Relaxed structures from a DFT study of Ni substituting for Al at the Σ5 (310)[001] symmetric tilt grain boundary in CsCl-type RuAl

They can include metastable forms and reference structures, such as a clean host or a free molecule. Learned potentials proposed many of the starting structures, and made any amorphous part.

A periodic cell (Al77NiRu78), relaxed in r2SCAN with the first 24 atoms held:
156
Lattice="8.9491 0 0 0 9.4332 0 0 0 25.0331" pbc="T T T"
Ru 1.492 8.683 0.612
Ru 4.475 8.683 0.612
Ru 7.458 8.683 0.612
Al 0 4.099 0.861
Al 2.983 4.099 0.861
Al 5.966 4.099 0.861
Ru 1.492 5.923 1.692
Ru 4.475 5.923 1.692
Ru 7.458 5.923 1.692
Al 0 0.98 1.961
Al 2.983 0.98 1.961
Al 5.966 0.98 1.961
Al 0 8.631 23.527
Al 2.983 8.631 23.527
Al 5.966 8.631 23.527
Ru 1.492 3.82 23.87
Ru 4.475 3.82 23.87
Ru 7.458 3.82 23.87
Al 0 1.786 24.472
Al 2.983 1.786 24.472
Al 5.966 1.786 24.472
Ru 0 6.539 24.729
Ru 2.983 6.539 24.729
Ru 5.966 6.539 24.729
Ru 1.491 2.96 2.548
Ru 4.475 2.959 2.542
Ru 7.458 2.96 2.548
Al 0 7.75 2.634
Al 2.983 7.75 2.632
Al 5.967 7.751 2.632
Al 0 4.81 3.624
Al 2.982 4.808 3.622
Al 5.968 4.807 3.622
Ru 1.491 0.103 3.688
Ru 4.475 0.1 3.685
Ru 7.458 0.103 3.688
Al 0.001 2.031 4.542
Al 2.986 2.03 4.539
Al 5.964 2.03 4.539
Ru 1.495 6.719 4.491
Ru 4.475 6.716 4.487
Ru 7.455 6.719 4.491
Ru 1.496 3.869 5.498
Ru 4.475 3.875 5.489
Ru 7.455 3.869 5.499
Al 2.983 8.551 5.548
Al 5.967 8.55 5.548
Al 0 8.546 5.556
Ru 1.495 1.031 6.431
Ru 4.476 1.037 6.43
Ru 7.457 1.032 6.431
Al 0.002 5.794 6.359
Al 2.983 5.804 6.372
Al 5.968 5.804 6.372
Al 0.002 2.889 7.388
Al 2.987 2.879 7.387
Al 5.965 2.878 7.387
Ru 4.475 7.627 7.401
Ru 1.463 7.606 7.451
Ru 7.488 7.605 7.451
Ru 1.487 4.843 8.229
Ru 4.476 4.816 8.228
Ru 7.466 4.843 8.228
Al 0.001 0.129 8.304
Al 2.984 0.11 8.301
Al 5.969 0.11 8.301
Ni 0.002 6.591 9.294
Al 2.989 6.609 9.296
Al 5.963 6.609 9.296
Ru 1.492 1.994 9.353
Ru 4.477 1.985 9.35
Ru 7.462 1.994 9.353
Al 2.983 3.947 9.999
Al 5.97 3.947 9.999
Al 0.002 3.987 9.997
Ru 1.488 8.473 10.158
Ru 4.477 8.49 10.189
Ru 7.466 8.472 10.158
Al 0.003 0.795 11.014
Al 2.98 0.808 11.013
Al 5.975 0.807 11.013
Ru 1.499 5.609 11.331
Ru 4.477 5.613 11.339
Ru 7.454 5.609 11.332
Al 0.002 7.613 11.906
Al 2.975 7.652 11.947
Al 5.978 7.652 11.947
Ru 0 2.909 12.191
Ru 2.984 2.911 12.204
Ru 5.966 2.911 12.205
Ru 1.494 0.776 13.133
Ru 4.477 0.76 13.128
Ru 7.461 0.777 13.133
Al 0.002 5.344 13.367
Al 2.987 5.35 13.377
Al 5.966 5.35 13.378
Ru 1.494 3.521 14.204
Ru 4.476 3.521 14.209
Ru 7.458 3.521 14.204
Al 0.002 8.46 14.452
Al 2.984 8.46 14.47
Al 5.969 8.46 14.47
Al 0.002 1.693 15.144
Al 2.986 1.69 15.146
Al 5.967 1.69 15.146
Ru 1.492 6.484 15.059
Ru 4.477 6.484 15.065
Ru 7.463 6.484 15.059
Al 0.002 4.631 16.134
Al 2.984 4.632 16.135
Al 5.969 4.632 16.135
Ru 1.491 9.336 16.194
Ru 4.477 9.336 16.199
Ru 7.463 9.336 16.194
Ru 1.494 2.723 16.999
Ru 4.477 2.723 17.001
Ru 7.46 2.723 16.999
Al 0.002 7.409 17.05
Al 2.983 7.409 17.051
Al 5.969 7.409 17.051
Ru 1.493 5.565 18.004
Ru 4.476 5.565 18.005
Ru 7.46 5.565 18.004
Al 0.002 0.885 18.06
Al 2.983 0.884 18.059
Al 5.969 0.885 18.059
Al 0.001 3.642 18.884
Al 2.984 3.643 18.885
Al 5.967 3.643 18.884
Ru 1.492 8.395 18.943
Ru 4.476 8.395 18.944
Ru 7.459 8.395 18.943
Ru 1.492 1.812 19.923
Ru 4.475 1.812 19.923
Ru 7.458 1.812 19.923
Al 0.001 6.546 19.906
Al 2.984 6.546 19.906
Al 5.967 6.546 19.906
Ru 1.492 4.611 20.757
Ru 4.475 4.61 20.757
Ru 7.458 4.61 20.757
Al 0 9.321 20.815
Al 2.983 9.321 20.815
Al 5.966 9.321 20.815
Al 0.001 2.827 21.815
Al 2.983 2.827 21.815
Al 5.966 2.827 21.815
Ru 1.492 7.451 21.866
Ru 4.475 7.45 21.866
Ru 7.458 7.451 21.866
Al 0 5.489 22.53
Al 2.983 5.489 22.53
Al 5.967 5.489 22.53
Ru 1.492 0.954 22.698
Ru 4.475 0.954 22.698
Ru 7.458 0.954 22.698
